Relaxed structures: Pd3Ge

Films of Pd3Ge with (010) faces were cut to different thicknesses. Each has the bulk's composition, and bare surfaces. The in-plane lattice was held at the bulk's, and all atoms relaxed.

Pd3Ge (Pnma), relaxed in r2SCAN:
{"group": "Pnma", "cell": {"a": 5.786, "b": 7.744, "c": 5.412}, "sites": [["Ge", "4c", 0.0903, 0.75, 0.4782], ["Pd", "4c", 0.0012, 0.75, 0.9222], ["Pd", "8d", 0.1865, 0.0425, 0.6871]]}

Pd3Ge (Pnma), relaxed in PBEsol:
{"group": "Pnma", "cell": {"a": 5.577, "b": 7.763, "c": 5.426}, "sites": [["Ge", "4c", 0.0644, 0.75, 0.4854], ["Pd", "4c", 0.0009, 0.25, 0.0657], ["Pd", "8d", 0.1999, 0.0343, 0.6994]]}

The (010) surface of Pd3Ge (Pnma), 3.9 Å film, relaxed in r2SCAN:
8
Lattice="5.407 0 0 0 5.7928 0 0 0 16.3493" pbc="T T F"
Pd 1.061 1.7 6.709
Pd 1.643 4.597 6.709
Ge 2.592 0.493 8.175
Pd 3.226 2.849 8.175
Ge 0.112 3.389 8.175
Pd 4.885 5.745 8.175
Pd 1.061 1.7 9.64
Pd 1.643 4.597 9.64

The (010) surface of Pd3Ge (Pnma), 3.9 Å film, relaxed in PBEsol:
8
Lattice="5.426 0 0 0 5.5767 0 0 0 16.3493" pbc="T T F"
Pd 1.163 1.636 6.672
Pd 1.55 4.424 6.672
Pd 4.934 0.021 8.175
Ge 2.63 0.41 8.175
Pd 3.205 2.809 8.175
Ge 0.083 3.198 8.175
Pd 1.163 1.636 9.677
Pd 1.55 4.424 9.677

The (010) surface of Pd3Ge (Pnma), 7.8 Å film, relaxed in r2SCAN:
16
Lattice="5.407 0 0 0 5.7928 0 0 0 20.2307" pbc="T T F"
Pd 1.058 1.795 6.755
Pd 1.646 4.691 6.755
Pd 4.925 0.034 8.193
Ge 2.607 0.57 8.169
Pd 3.186 2.93 8.193
Ge 0.097 3.466 8.169
Pd 0.989 1.847 9.774
Pd 1.714 4.743 9.774
Pd 3.693 1.049 10.457
Pd 4.418 3.946 10.457
Pd 2.221 2.863 12.038
Pd 0.482 5.759 12.038
Ge 5.31 2.327 12.062
Ge 2.8 5.223 12.062
Pd 3.761 1.102 13.476
Pd 4.349 3.998 13.476

The (010) surface of Pd3Ge (Pnma), 7.8 Å film, relaxed in PBEsol:
16
Lattice="5.426 0 0 0 5.5767 0 0 0 20.2307" pbc="T T F"
Pd 1.148 1.669 6.683
Pd 1.565 4.457 6.683
Pd 4.973 0.038 8.174
Ge 2.63 0.438 8.157
Pd 3.166 2.826 8.174
Ge 0.083 3.226 8.157
Pd 1.045 1.714 9.822
Pd 1.668 4.503 9.822
Pd 3.758 1.074 10.409
Pd 4.381 3.862 10.409
Ge 5.343 2.351 12.074
Pd 2.26 2.75 12.057
Ge 2.796 5.139 12.074
Pd 0.453 5.539 12.057
Pd 3.861 1.119 13.547
Pd 4.278 3.908 13.547

The (010) surface of Pd3Ge (Pnma), 11.6 Å film, relaxed in r2SCAN:
24
Lattice="5.407 0 0 0 5.7928 0 0 0 24.1122" pbc="T T F"
Pd 1.059 1.753 6.746
Pd 1.645 4.649 6.746
Ge 2.599 0.529 8.168
Pd 3.186 2.891 8.185
Ge 0.105 3.426 8.168
Pd 4.924 5.787 8.185
Pd 0.998 1.802 9.788
Pd 1.705 4.698 9.788
Pd 3.703 1.04 10.461
Pd 4.407 3.936 10.461
Ge 5.288 2.335 12.056
Pd 2.272 2.859 12.056
Ge 2.823 5.231 12.056
Pd 0.431 5.756 12.056
Pd 3.703 1.04 13.651
Pd 4.407 3.936 13.651
Pd 0.998 1.802 14.324
Pd 1.705 4.698 14.324
Ge 2.599 0.529 15.944
Pd 3.186 2.891 15.927
Ge 0.105 3.426 15.944
Pd 4.924 5.787 15.927
Pd 1.059 1.753 17.366
Pd 1.645 4.649 17.366

The (010) surface of Pd3Ge (Pnma), 11.6 Å film, relaxed in PBEsol:
24
Lattice="5.426 0 0 0 5.5767 0 0 0 24.1122" pbc="T T F"
Pd 1.154 1.652 6.665
Pd 1.559 4.44 6.665
Ge 2.626 0.417 8.141
Ge 0.087 3.206 8.141
Pd 4.978 0.022 8.171
Pd 3.161 2.811 8.171
Pd 1.051 1.696 9.823
Pd 1.662 4.484 9.823
Pd 3.758 1.072 10.401
Pd 4.381 3.86 10.401
Ge 5.329 2.367 12.056
Pd 2.322 2.77 12.056
Ge 2.81 5.156 12.056
Pd 0.391 5.558 12.056
Pd 3.758 1.072 13.711
Pd 4.381 3.86 13.711
Pd 1.051 1.696 14.289
Pd 1.662 4.484 14.289
Pd 4.978 0.022 15.942
Pd 3.161 2.811 15.942
Ge 2.626 0.417 15.971
Ge 0.087 3.206 15.971
Pd 1.154 1.652 17.447
Pd 1.559 4.44 17.447
